Relaxed point defects in Sr2Sc2O5 (C2/m)

Each is one defect in a periodic cell, named by the atoms that it adds and removes. Nearby atoms may have rearranged, and its site needn't be the most stable one. Unless it was free, the lattice is the bulk crystal's, which may come from another functional.

One interstitial He atom (HeO30Sc12Sr12), relaxed in r2SCAN with the lattice free:
55
Lattice="-3.2221 -6.3303 -5.417 3.2221 -6.3304 5.4171 -17.7486 0.0001 -10.5998" pbc="T T T"
Sr -18.208 -6.273 -12.241
Sc -15.728 -8.343 -11.304
Sc -15.783 -4.351 -11.085
O -17.81 -4.323 -10.809
O -17.733 -8.477 -10.617
O -15.672 -6.376 -10.639
O -13.997 -8.49 -10.192
O -14.058 -4.213 -9.892
Sc -13.781 -6.388 -9.617
Sr -11.638 -8.818 -8.978
Sr -11.548 -4.024 -8.802
O -14.787 -10.77 -8.497
O -14.885 -1.873 -8.295
O -11.952 -6.444 -8.149
O -14.646 -6.444 -7.794
O -11.712 -1.873 -7.648
O -11.808 -10.771 -7.445
Sr -9.381 -6.59 -7.27
Sr -15.049 -4.024 -7.141
Sr -14.96 -8.818 -6.963
Sc -7.157 -4.215 -6.444
Sc -12.816 -6.388 -6.325
O -6.884 -6.397 -6.189
O -12.539 -4.213 -6.051
Sc -6.845 -8.59 -6.012
O -12.599 -8.49 -5.751
O -5.289 -4.227 -5.413
O -8.864 -8.477 -5.325
O -10.925 -6.376 -5.303
O -3.164 -6.273 -5.253
O -8.787 -4.322 -5.133
O -5.136 -8.432 -4.861
Sc -5.215 -6.241 -4.926
Sc -10.814 -4.351 -4.858
Sc -10.869 -8.343 -4.638
Sr -2.578 -4.319 -3.914
Sr -2.753 -8.101 -3.667
Sr -8.389 -6.273 -3.701
O -6.043 -6.165 -3.175
O -6.055 -2.407 -2.992
O -3.066 -10.488 -2.855
He -4.426 -4.315 -2.675
O -5.783 -10.488 -2.487
O -2.794 -2.408 -2.35
O -2.805 -6.163 -2.167
Sr -6.096 -8.102 -1.675
Sr -6.27 -4.319 -1.429
O -3.712 -8.431 -0.482
Sc -3.633 -6.241 -0.416
O -5.684 -6.272 -0.09
O -3.559 -4.227 0.07
Sc -2.003 -8.591 0.67
O -1.964 -6.397 0.847
Sc -1.691 -4.215 1.102
Sr 0.533 -6.59 1.928

One O vacancy (O39Sc16Sr16, charge +2), relaxed in HSE06:
71
Lattice="2.4219 8.2991 -5.5992 2.4219 -8.2991 -5.5992 -9.0628 0 -5.458" pbc="T T T"
O -4.227 0 -16.635
Sr -1.127 0 -12.903
Sc -4.719 -4.196 -11.93
Sc -4.881 -0.001 -11.942
Sc -4.719 4.195 -11.93
O -4.679 -2.076 -11.679
Sc 1.075 -2.076 -11.69
O -4.679 2.075 -11.679
Sc 1.075 2.076 -11.69
O -4.669 -6.239 -11.541
O -4.669 6.238 -11.541
O -0.919 -2.111 -11.132
O -2.927 0 -11.138
O 1.087 0 -11.128
O -0.919 2.111 -11.134
O -2.995 -4.16 -10.797
O -2.996 4.159 -10.795
Sc -2.914 -2.075 -10.576
O 2.841 -2.077 -10.589
Sc -2.914 2.075 -10.576
O 2.841 2.077 -10.588
Sc -2.929 -6.231 -10.399
Sc -2.93 6.23 -10.398
Sc 3.036 0 -10.324
Sr -6.15 -6.108 -9.392
Sr -6.049 -2.045 -9.37
Sr -0.71 -0.001 -9.361
Sr -6.049 2.044 -9.37
Sr -6.151 6.108 -9.392
Sr -0.395 -4.179 -9.339
Sr -0.395 4.179 -9.338
O -3.837 -6.272 -8.656
O -3.575 -1.972 -8.744
O -3.574 1.971 -8.743
O -3.837 6.272 -8.655
O 2.008 -4.218 -8.589
O 2.008 4.217 -8.589
O 3.595 0 -8.4
O -6.273 -4.083 -8.08
O -6.271 0 -8.051
O -6.273 4.082 -8.08
O -0.422 -2.028 -8.01
O -0.421 2.027 -8.011
O -0.685 -6.328 -7.922
O -0.685 6.328 -7.922
Sr 1.789 -6.254 -7.295
Sr -3.866 -4.122 -7.327
Sr 1.892 -2.189 -7.279
Sr -3.887 0 -7.254
Sr 1.892 2.188 -7.279
Sr -3.865 4.121 -7.327
Sr 1.789 6.253 -7.295
Sc -1.33 -2.068 -6.267
Sc -7.12 0 -6.299
Sc -1.33 2.067 -6.268
O -1.263 -4.139 -5.871
O -1.302 0 -5.905
O -1.262 4.139 -5.873
O 2.402 -4.15 -5.604
O 2.392 0 -5.615
O 2.402 4.149 -5.604
O -3.34 -2.088 -5.532
O -3.339 2.088 -5.531
O -5.379 0 -5.161
O 0.409 -2.06 -5.125
O 0.409 2.059 -5.126
Sc 0.439 0 -4.765
Sc 0.459 -4.102 -4.736
Sc 0.459 4.102 -4.736
Sr -2.795 0 -3.811
O -0.413 0 -3.013

One O vacancy (O39Sc16Sr16, charge +1, atomic moments summing to 0.3 μB), relaxed in HSE06:
71
Lattice="2.4219 8.2991 -5.5992 2.4219 -8.2991 -5.5992 -9.0628 0 -5.458" pbc="T T T"
O -4.225 0 -16.57
Sr -1.307 0 -12.945
Sc -4.835 0 -12.016
Sc -4.724 -4.18 -11.94
Sc -4.724 4.179 -11.939
O -4.673 -2.067 -11.681
O -4.673 2.066 -11.678
O -4.668 -6.234 -11.541
O -4.668 6.233 -11.54
O 1.09 0 -11.204
O -0.926 -2.097 -11.132
O -0.927 2.096 -11.134
O -6.651 -0.001 -11.01
O -2.955 -0.001 -10.943
O -2.987 -4.152 -10.828
O -2.987 4.151 -10.826
O 2.826 -2.078 -10.637
O 2.827 2.077 -10.635
Sc -2.923 -2.069 -10.541
Sc -2.923 2.068 -10.54
Sc -2.907 -6.217 -10.423
Sc -2.907 6.216 -10.422
Sc 2.98 0 -10.305
Sr -6.104 -6.141 -9.376
Sr -6.058 -2.03 -9.381
Sr -0.653 -0.001 -9.409
Sr -6.058 2.029 -9.381
Sr -6.105 6.14 -9.375
Sr -0.377 -4.164 -9.343
Sr -0.378 4.163 -9.342
O -3.741 -6.202 -8.663
O -3.613 -2.026 -8.712
O -3.612 2.024 -8.711
O -3.741 6.202 -8.662
O 2.019 -4.19 -8.6
O 2.018 4.19 -8.599
O 3.08 -0.001 -8.328
O -6.29 -4.087 -8.093
O -6.289 4.086 -8.093
O -0.605 -6.294 -7.953
O -0.454 -2.024 -8.017
O -6.242 -0.001 -8.018
O -0.453 2.021 -8.018
O -0.606 6.294 -7.955
Sr 1.811 -6.235 -7.287
Sr -3.874 -4.118 -7.321
Sr 1.882 -2.126 -7.295
Sr -3.881 -0.001 -7.273
Sr 1.882 2.125 -7.295
Sr -3.874 4.117 -7.321
Sr 1.811 6.235 -7.287
Sc -1.331 -2.07 -6.262
Sc -7.123 -0.001 -6.281
Sc -1.331 2.069 -6.264
Sc -1.354 -6.232 -6.153
Sc -1.354 6.232 -6.154
O -1.271 -4.146 -5.886
O -1.3 -0.001 -5.89
O -1.271 4.145 -5.889
O 2.403 -4.141 -5.617
O 2.403 4.141 -5.617
O -3.332 -2.086 -5.537
O -3.331 2.086 -5.535
O -5.379 0 -5.152
O 0.4 -2.065 -5.122
O 0.399 2.064 -5.123
Sc 0.453 0 -4.764
Sc 0.466 4.12 -4.751
Sc 0.466 -4.121 -4.749
Sr -2.784 0.001 -3.79
O -0.362 0 -2.989

One O vacancy (O39Sc16Sr16), relaxed in HSE06:
71
Lattice="2.4219 8.2991 -5.5992 2.4219 -8.2991 -5.5992 -9.0628 0 -5.458" pbc="T T T"
Sr -1.348 0.001 -12.868
Sc -4.68 -4.135 -11.877
Sc -4.68 4.135 -11.875
Sc -4.731 0 -11.771
O -4.606 -6.215 -11.54
O -4.618 -2.059 -11.488
O 1.146 0 -11.503
O -4.618 2.058 -11.486
O -4.606 6.215 -11.538
O -0.89 -2.079 -11.146
O -0.89 2.079 -11.148
O -6.628 -4.154 -11.046
O -6.628 4.153 -11.047
O -2.914 0 -10.793
O -2.934 -4.146 -10.745
O -2.934 4.145 -10.742
Sc -2.867 -6.223 -10.401
Sc -2.857 -2.076 -10.387
Sc -2.857 2.076 -10.386
Sc -2.867 6.223 -10.399
Sc 2.897 0 -10.298
Sr -6.068 -6.16 -9.4
Sr -0.337 -4.167 -9.379
Sr -0.407 -0.001 -9.374
Sr -0.337 4.167 -9.379
Sr -6.067 6.16 -9.399
Sr -6.073 -2.079 -9.327
Sr -6.073 2.078 -9.327
O 1.852 0 -8.651
O -3.706 -6.244 -8.639
O 2.066 -4.173 -8.626
O -3.67 -2.069 -8.615
O -3.67 2.067 -8.614
O 2.064 4.172 -8.626
O -3.706 6.245 -8.638
O -0.562 -2.107 -8.057
O -0.563 2.105 -8.058
O -0.547 -6.231 -8.029
O -6.246 -4.154 -8.025
O -6.272 -0.001 -8.031
O -6.244 4.153 -8.026
O -0.547 6.232 -8.03
Sr 1.857 -2.06 -7.35
Sr 1.857 2.059 -7.351
Sr 1.85 -6.241 -7.309
Sr -3.86 -4.167 -7.281
Sr -3.871 -0.001 -7.277
Sr -3.859 4.165 -7.282
Sr 1.85 6.24 -7.309
Sc -1.351 -2.082 -6.282
Sc -7.1 0 -6.264
Sc -1.351 2.081 -6.283
Sc -1.327 -6.235 -6.242
Sc -1.327 6.234 -6.243
O -1.277 -4.152 -5.902
O -1.292 0 -5.934
O -1.277 4.152 -5.903
O 2.411 0 -5.603
O -3.318 -2.082 -5.526
O -3.318 2.081 -5.525
O -9.033 0 -5.441
O 0.403 -2.07 -5.161
O -5.345 0 -5.153
O 0.403 2.07 -5.162
O 0.418 -6.225 -5.116
O 0.418 6.225 -5.117
Sc 0.469 -4.138 -4.792
Sc 0.455 0 -4.808
Sc 0.47 4.138 -4.793
Sr -2.767 0.001 -3.784
O -0.382 0 -3.045

Cd in place of one Sc atom (CdO40Sc15Sr16, charge +1), loosely relaxed in r2SCAN:
72
Lattice="2.4219 8.2991 -5.5992 2.4219 -8.2991 -5.5992 -9.0628 0 -5.458" pbc="T T T"
O -4.096 0.011 -16.314
O -4.207 1.193 -12.902
Sr -1.568 0.198 -12.761
Sc -4.593 -4.162 -11.83
O 1.112 0.001 -11.713
O -4.164 2.1 -11.69
O -4.489 -2.132 -11.607
Sc -4.542 4.204 -11.583
O -0.846 2.17 -11.231
O -4.611 6.196 -11.236
O -0.768 -2.127 -11.075
O -6.52 4.021 -11.05
Cd -4.683 -0.033 -11.023
O -2.802 -4.184 -10.779
Sc 2.914 -0.041 -10.619
Sc -2.774 -2.145 -10.396
O -2.584 -0.034 -10.439
Sc -2.8 -6.21 -10.346
O -2.921 4.143 -10.258
Sc -2.617 2.009 -9.98
Sc -2.78 6.258 -9.948
Sr -6.081 -6.045 -9.453
Sr -0.254 -4.113 -9.535
Sr -0.352 4.136 -9.463
Sr -0.235 -0.145 -9.437
Sr -6.128 -2.165 -9.32
Sr -6.245 6.117 -9.283
Sr -6.419 1.96 -9.029
O 2.19 -4.091 -8.875
O 2.222 -0.141 -8.798
O -3.746 -2.17 -8.696
O -4.127 1.875 -8.699
O 1.946 4.024 -8.66
O -3.756 -6.156 -8.64
O -1.224 6.246 -8.462
O -1.223 1.989 -8.415
O -4.064 6.403 -8.425
O -0.526 -6.148 -8.175
O -0.423 -2.137 -8.054
O -6.262 4.094 -7.994
O -6.424 -4.05 -7.877
O -6.406 -0.232 -7.857
Sr 2.211 6.156 -7.469
Sr 1.86 -6.104 -7.415
Sr -3.861 4.075 -7.447
Sr 1.957 -2.091 -7.299
Sr -3.908 -0.147 -7.266
Sr 2.299 1.921 -7.321
Sr -3.935 -4.148 -7.192
Sc -1.423 6.232 -6.498
Sc -1.343 -6.208 -6.388
Sc -1.417 2.031 -6.439
Sc -1.348 -2.119 -6.322
O -1.263 4.129 -6.23
O -1.244 -4.165 -5.964
Sc -7.027 -0.069 -6.014
O -1.309 -0.035 -6.026
O -6.956 2.047 -5.939
O -3.31 -2.157 -5.65
O 2.435 -4.14 -5.628
O -3.266 2.049 -5.603
O 0.504 6.204 -5.635
O 2.291 0.031 -5.484
O 0.381 2.058 -5.401
O 0.44 -6.25 -5.276
Sc 0.484 4.123 -5.109
O 0.356 -2.095 -5.044
O -5.244 -0.012 -4.968
Sc 0.418 -4.184 -4.817
Sc 0.364 0.002 -4.842
Sr -2.79 0.069 -3.86
O -0.439 0.061 -3.032

Cd in place of one Sc atom (CdO40Sc15Sr16, charge +3), loosely relaxed in r2SCAN:
72
Lattice="2.4219 8.2991 -5.5992 2.4219 -8.2991 -5.5992 -9.0628 0 -5.458" pbc="T T T"
O -4.085 0.003 -16.26
O -4.212 1.092 -12.95
Sr -1.563 0.177 -12.822
Sc -4.58 -4.145 -11.755
O 1.115 0.004 -11.772
O -4.154 2.028 -11.825
O -4.503 -6.235 -11.49
O -4.5 -2.077 -11.507
Sc -4.546 4.179 -11.505
O -0.845 2.132 -11.258
O -4.58 6.176 -11.174
O -6.621 -4.127 -11.059
O -0.76 -2.119 -11.109
O -6.51 4.014 -11.004
Cd -4.668 0.045 -10.798
O -2.781 -4.162 -10.71
Sc 2.917 -0.028 -10.648
O -2.522 -0.037 -10.491
Sc -2.76 -2.128 -10.367
Sc -2.761 -6.188 -10.264
O -2.878 4.105 -10.266
Sc -2.561 2.01 -10.029
Sc -2.74 6.246 -9.979
Sr -0.226 -4.076 -9.56
Sr -6.11 -6.034 -9.447
Sr -0.196 -0.138 -9.44
Sr -0.315 4.124 -9.425
Sr -6.143 -2.171 -9.292
Sr -6.308 6.117 -9.239
O -4.248 1.735 -8.953
O 2.226 -4.082 -8.894
Sr -6.569 1.962 -8.942
O 2.226 -0.124 -8.823
O -3.739 -2.107 -8.662
O 1.995 4.021 -8.675
O -3.817 -6.125 -8.608
O -1.244 6.231 -8.485
O -1.295 1.993 -8.426
O -4.057 6.328 -8.423
O -0.635 -6.131 -8.286
O -0.406 -2.128 -8.081
O -6.248 4.102 -7.923
O -6.396 -4.045 -7.786
O -6.45 -0.262 -7.776
Sr -3.855 4.004 -7.45
Sr 2.266 6.176 -7.475
Sr 1.839 -6.072 -7.446
Sr 1.995 -2.061 -7.283
Sr 2.313 1.905 -7.305
Sr -3.902 -4.114 -7.184
Sr -3.935 -0.091 -7.235
Sc -1.4 6.233 -6.513
Sc -1.35 -6.211 -6.447
Sc -1.35 -2.106 -6.362
Sc -1.414 2.027 -6.438
O -1.261 4.128 -6.259
O -1.296 -4.16 -5.998
O -1.325 -0.035 -6.046
Sc -7.026 -0.046 -5.922
O -3.309 2.041 -5.715
O 0.519 6.212 -5.669
O -3.334 -2.127 -5.63
O 2.306 0.017 -5.454
O 0.433 -6.242 -5.364
O 0.391 2.054 -5.423
O 0.334 -2.096 -5.089
Sc 0.49 4.127 -5.139
Sc 0.397 -4.184 -4.863
O -5.237 0.002 -4.879
Sc 0.358 -0.004 -4.864
Sr -2.771 0.044 -3.871
O -0.422 0.089 -3.048

Cd in place of one Sc atom (CdO40Sc15Sr16, atomic moments summing to 0.9 μB), loosely relaxed in r2SCAN:
72
Lattice="2.4219 8.2991 -5.5992 2.4219 -8.2991 -5.5992 -9.0628 0 -5.458" pbc="T T T"
O -4.207 0 -16.622
O -3.773 0.001 -13.881
Sr -1.443 0.001 -12.887
Cd -4.826 0.001 -12.024
Sc -4.684 -4.174 -11.879
Sc -4.684 4.174 -11.879
O -4.633 -2.126 -11.58
O -4.633 2.127 -11.578
O -4.63 -6.235 -11.481
O 1.125 0 -11.532
O -4.63 6.235 -11.48
O -0.879 -2.131 -11.116
O -0.879 2.131 -11.116
O -2.943 -4.151 -10.744
O -2.751 0.001 -10.705
O -2.943 4.152 -10.744
Sc -2.864 -6.211 -10.359
Sc -2.878 -2.037 -10.422
Sc 2.879 0 -10.387
Sc -2.878 2.038 -10.421
Sc -2.864 6.212 -10.358
Sr -6.071 -6.111 -9.367
Sr -0.368 -4.104 -9.386
Sr -6.063 -2.04 -9.389
Sr -0.366 0.001 -9.402
Sr -6.063 2.039 -9.389
Sr -0.368 4.105 -9.387
Sr -6.071 6.112 -9.366
O -3.685 -6.198 -8.581
O 2.031 -4.099 -8.61
O -3.693 -2.056 -8.643
O 2.084 0.001 -8.608
O -3.693 2.057 -8.643
O 2.031 4.1 -8.611
O -3.685 6.2 -8.581
O -0.551 -6.202 -8.068
O -0.551 6.202 -8.068
O -6.269 -4.074 -8.043
O -0.54 -2.043 -8.013
O -6.27 -0.001 -8.011
O -0.539 2.045 -8.012
O -6.27 4.075 -8.044
Sr 1.838 -6.17 -7.31
Sr -3.866 -4.109 -7.262
Sr 1.837 -2.057 -7.262
Sr -3.854 0 -7.277
Sr 1.837 2.058 -7.261
Sr -3.866 4.11 -7.263
Sr 1.838 6.171 -7.309
Sc -1.357 -6.215 -6.281
Sc -1.357 6.216 -6.281
Sc -1.349 -2.066 -6.235
Sc -7.085 0 -6.24
Sc -1.349 2.067 -6.235
O -1.271 -4.141 -5.917
O -1.27 4.141 -5.916
O -1.305 0.001 -5.836
O 2.409 -4.154 -5.605
O 2.408 4.155 -5.606
O -3.329 -2.083 -5.543
O 2.301 0 -5.535
O -3.329 2.085 -5.543
O 0.407 -6.23 -5.154
O 0.406 6.231 -5.153
O 0.38 -2.076 -5.057
O -5.338 0 -5.102
O 0.38 2.077 -5.055
Sc 0.459 -4.153 -4.774
Sc 0.459 4.154 -4.773
Sc 0.429 0 -4.7
Sr -2.806 0 -3.759
O -0.405 0 -2.918

Cd in place of one Sc atom (CdO40Sc15Sr16, charge +2, atomic moments summing to 0.9 μB), loosely relaxed in r2SCAN:
72
Lattice="2.4219 8.2991 -5.5992 2.4219 -8.2991 -5.5992 -9.0628 0 -5.458" pbc="T T T"
O -4.15 -0.001 -16.271
O -3.25 0.003 -13.21
Sr -0.856 0.001 -13.208
Cd -5.191 0 -12.264
Sc -4.748 -4.207 -11.975
Sc -4.746 4.208 -11.975
O -4.728 -2.147 -11.818
O -4.73 2.148 -11.813
O -2.817 0.002 -11.746
O -4.673 -6.236 -11.447
O 1.161 0.001 -11.443
O -4.677 6.236 -11.443
O -0.862 -2.005 -11.031
O -0.862 2.007 -11.03
O -2.949 -4.111 -10.905
O -2.949 4.112 -10.902
Sc -2.9 -2.053 -10.778
Sc -2.899 2.055 -10.777
Sc -2.893 -6.168 -10.398
Sc 2.919 0.001 -10.359
Sc -2.894 6.169 -10.395
Sr -6.031 -1.956 -9.442
Sr -6.031 1.952 -9.44
Sr -0.44 -4.071 -9.342
Sr -0.375 0 -9.314
Sr -0.44 4.073 -9.341
Sr -6.059 -6.14 -9.25
Sr -6.062 6.143 -9.246
O -3.586 -1.826 -8.969
O -3.585 1.826 -8.967
O -3.671 -6.043 -8.605
O -3.672 6.045 -8.602
O 2.001 -4.129 -8.513
O 2.321 -0.001 -8.464
O 2.005 4.132 -8.507
O -6.266 -3.973 -8.119
O -6.268 3.972 -8.123
O -0.643 -6.234 -8.027
O -0.64 6.236 -8.027
O -0.556 -2.051 -7.908
O -6.231 -0.002 -7.91
O -0.552 2.052 -7.909
Sr -3.834 -3.914 -7.424
Sr -3.835 3.913 -7.427
Sr -3.826 -0.001 -7.278
Sr 1.798 -6.179 -7.242
Sr 1.765 -2.161 -7.182
Sr 1.767 2.16 -7.181
Sr 1.8 6.184 -7.239
Sc -1.343 -6.184 -6.185
Sc -1.344 6.186 -6.186
Sc -1.345 -2.069 -6.132
Sc -7.123 0 -6.15
Sc -1.346 2.069 -6.134
O -1.29 -4.139 -5.79
O -1.293 4.139 -5.795
O -1.308 0 -5.744
O 2.388 -4.169 -5.574
O -3.385 -2.055 -5.646
O -3.385 2.056 -5.647
O 2.387 4.168 -5.565
O 2.238 0.001 -5.444
O 0.407 -6.219 -5.068
O 0.406 6.219 -5.069
O 0.376 2.079 -4.951
O 0.376 -2.078 -4.949
O -5.412 0 -4.899
Sc 0.471 -4.144 -4.654
Sc 0.465 4.146 -4.656
Sc 0.387 0.001 -4.595
Sr -2.797 0.001 -3.752
O -0.428 0.001 -2.804

Ba in place of one Sc atom (BaO40Sc15Sr16, charge -1), loosely relaxed in r2SCAN:
72
Lattice="2.4219 8.2991 -5.5992 2.4219 -8.2991 -5.5992 -9.0628 0 -5.458" pbc="T T T"
O -3.772 -0.009 -14.17
Sr -1.535 -0.009 -12.997
Ba -4.825 -0.007 -11.931
Sc 1.038 1.99 -11.786
Sc -4.625 -4.101 -11.666
Sc -4.626 4.091 -11.666
O -4.599 -6.203 -11.518
O -4.599 6.195 -11.524
O -0.974 -1.954 -11.291
O 1.215 -0.006 -11.289
O -0.976 1.937 -11.293
O -4.559 -2.242 -10.867
O -4.564 2.229 -10.869
O -2.772 -4.189 -10.62
O 2.816 -2.109 -10.619
O 2.809 2.098 -10.607
O -2.773 4.178 -10.627
Sc -2.84 -6.25 -10.376
Sc -2.839 6.242 -10.38
Sc 2.996 -0.007 -10.248
O -2.769 -0.008 -10.087
Sc -2.691 -2.086 -10.039
Sc -2.694 2.071 -10.048
Sr -6.111 -6.128 -9.488
Sr -0.344 -4.444 -9.46
Sr -6.108 6.111 -9.487
Sr -0.35 4.435 -9.448
Sr -0.318 -0.005 -9.31
Sr -6.354 -2.042 -9.218
Sr -6.368 2.029 -9.235
O 2.065 -4.425 -8.817
O 2.061 4.419 -8.812
O -3.75 -6.244 -8.67
O -3.745 6.228 -8.672
O -0.421 -2.278 -8.4
O 2.163 -0.011 -8.439
O -0.398 2.263 -8.395
O -3.203 -2.244 -8.127
O -3.18 2.238 -8.132
O -0.56 -6.373 -7.95
O -6.337 -4.318 -7.88
O -6.192 0.001 -7.866
O -6.334 4.302 -7.879
O -0.558 6.37 -7.95
Sr 1.82 -2.322 -7.556
Sr 1.837 2.308 -7.562
Sr 1.829 -6.35 -7.346
Sr -3.849 0.001 -7.271
Sr 1.833 6.347 -7.346
Sr -3.912 -4.373 -7.2
Sr -3.912 4.356 -7.2
Sc -1.545 -2.136 -6.723
Sc -1.533 2.121 -6.729
O -1.354 -0.005 -6.603
Sc -7.091 -0.003 -6.154
Sc -1.382 6.299 -6.189
O -1.426 -4.199 -6.073
O -1.416 4.185 -6.083
O 2.363 -4.129 -5.692
O 2.366 4.12 -5.691
O 0.259 -2.084 -5.556
O 0.274 2.07 -5.555
O -3.269 -1.951 -5.393
O -3.269 1.942 -5.4
Sc 0.246 -0.009 -5.17
O 2.178 -0.019 -5.158
O -5.354 -0.004 -5.067
Sc 0.351 -4.063 -5.012
Sc 0.356 4.053 -5.019
Sr -2.793 -0.003 -3.867
O -0.42 -0.001 -3.313
O -0.083 0 -0.269

Ba in place of one Sc atom (BaO40Sc15Sr16, charge +1), loosely relaxed in r2SCAN:
72
Lattice="2.4219 8.2991 -5.5992 2.4219 -8.2991 -5.5992 -9.0628 0 -5.458" pbc="T T T"
O -4.201 -0.001 -15.128
Sr -1.185 0.006 -12.787
Ba -4.742 0.004 -12.536
Sc -4.637 -4.207 -11.849
Sc -4.638 4.203 -11.834
O -4.569 -2.214 -11.538
O 1.065 0 -11.526
O -4.569 2.212 -11.512
O -4.613 -6.264 -11.401
O -4.609 6.259 -11.388
O 4.833 -0.001 -11.177
O -0.84 -2.155 -11.077
O -0.842 2.155 -11.087
O -2.698 -0.001 -10.842
O -2.904 -4.187 -10.679
O -2.902 4.185 -10.659
Sc -2.848 -2.041 -10.422
Sc 2.788 -0.003 -10.366
Sc -2.844 2.037 -10.408
Sc -2.85 -6.225 -10.254
Sc -2.846 6.224 -10.24
Sr -6.063 -5.906 -9.405
Sr -0.397 -4.086 -9.375
Sr -6.005 -1.973 -9.391
Sr -6.004 1.959 -9.383
Sr -0.403 4.082 -9.375
Sr -6.066 5.905 -9.4
Sr -0.41 -0.01 -9.319
O 2.007 -4.069 -8.6
O -3.626 -2.019 -8.632
O 2.023 -0.006 -8.579
O -3.62 2.005 -8.617
O 1.993 4.068 -8.596
O -3.806 -6.231 -8.52
O -3.812 6.236 -8.509
O -0.623 -6.205 -8.067
O -0.639 6.209 -8.082
O -6.257 -3.984 -8.007
O -0.546 -2.052 -7.955
O -0.545 2.042 -7.966
O -6.243 3.975 -8.014
O -6.144 -0.01 -7.925
Sr 1.833 -6.13 -7.341
Sr 1.831 6.131 -7.341
Sr -3.846 -4.07 -7.234
Sr 1.761 -2.119 -7.187
Sr -3.791 -0.011 -7.204
Sr 1.759 2.113 -7.192
Sr -3.838 4.064 -7.239
Sc -1.349 6.182 -6.251
Sc -1.343 -6.183 -6.242
Sc -1.367 -2.065 -6.181
Sc -6.987 -0.005 -6.208
Sc -1.371 2.058 -6.193
O -1.26 -4.136 -5.885
O -1.263 4.132 -5.901
O -1.299 -0.002 -5.797
O 2.41 -4.151 -5.598
O 2.407 4.151 -5.601
O -3.328 -2.083 -5.51
O 2.291 -0.002 -5.479
O -3.325 2.078 -5.496
O 0.429 -6.236 -5.154
O 0.424 6.234 -5.167
O 0.356 -2.086 -4.986
O -5.289 -0.001 -5.017
O 0.352 2.083 -5
Sc 0.44 -4.143 -4.735
Sc 0.439 0 -4.664
Sc 0.439 4.14 -4.748
Sr -2.77 0.007 -3.736
O -0.306 0.001 -2.814

Ba in place of one Sc atom (BaO40Sc15Sr16, charge +3), loosely relaxed in r2SCAN:
72
Lattice="2.4219 8.2991 -5.5992 2.4219 -8.2991 -5.5992 -9.0628 0 -5.458" pbc="T T T"
O -4.23 0.007 -16.589
Sr -1.011 0.015 -12.969
Sc -4.683 -4.075 -11.712
Ba -5.18 0.013 -11.734
Sc 1.002 2.092 -11.718
Sc -4.659 4.073 -11.716
O -2.739 -0.155 -11.302
O 1.074 -0.003 -11.305
O -0.991 2.074 -11.306
O -0.93 -2.148 -11.212
O -4.729 -2.247 -10.807
O -4.648 2.242 -10.826
O -2.875 -4.217 -10.712
O -2.854 4.242 -10.682
O 2.781 -2.127 -10.616
O 2.753 2.125 -10.592
Sc 2.845 0.002 -10.376
Sc -2.778 -2.141 -10.205
Sc -2.732 2.185 -10.147
O -2.815 0.038 -9.828
O -6.748 0.027 -9.683
Sr -6.177 -6.173 -9.622
Sr -6.174 6.175 -9.63
Sr -0.422 -4.418 -9.514
Sr -0.423 4.481 -9.505
Sr -0.317 -0.041 -9.254
Sr -6.46 -2.414 -9.121
Sr -6.368 2.431 -9.098
O -3.89 -6.436 -8.893
O 2.078 -4.55 -8.887
O 2.068 4.539 -8.87
O -3.895 6.453 -8.869
O 2.483 -0.004 -8.461
O -0.35 2.249 -8.414
O -0.243 -2.269 -8.314
O -6.212 -0.004 -8.311
O -3.04 -2.289 -8.221
O -3.136 2.287 -8.189
O -0.723 -6.372 -7.926
O -6.367 -4.551 -7.899
O -6.387 4.581 -7.889
O -0.705 6.403 -7.942
Sr 1.89 2.421 -7.752
Sr 1.964 -2.448 -7.71
Sr -3.891 -4.455 -7.38
Sr -3.799 -0.024 -7.362
Sr -3.9 4.479 -7.355
Sr 1.714 -6.275 -7.331
Sr 1.729 6.287 -7.331
Sc -1.496 -2.11 -6.769
Sc -1.523 2.105 -6.78
Sc -7.255 0.009 -6.451
O -1.319 -0.003 -6.443
O -7.091 -2.082 -6.255
O -7.091 2.091 -6.271
O -1.4 -4.098 -6.069
O -1.36 4.094 -6.117
Sc -1.391 6.205 -6.131
O 2.35 -4.235 -5.68
O 2.381 4.201 -5.667
O 0.546 1.955 -5.6
O 0.561 -1.961 -5.533
O -3.338 -1.879 -5.453
O -5.508 0.009 -5.543
O -3.321 1.906 -5.439
Sc 0.348 -3.982 -5.063
Sc 0.368 3.961 -5.074
Sc -5.338 -1.98 -4.976
Sc 0.262 0.006 -4.997
Sc -5.329 2.004 -4.992
Sr -2.791 0.017 -3.9
O -0.387 0.007 -3.142
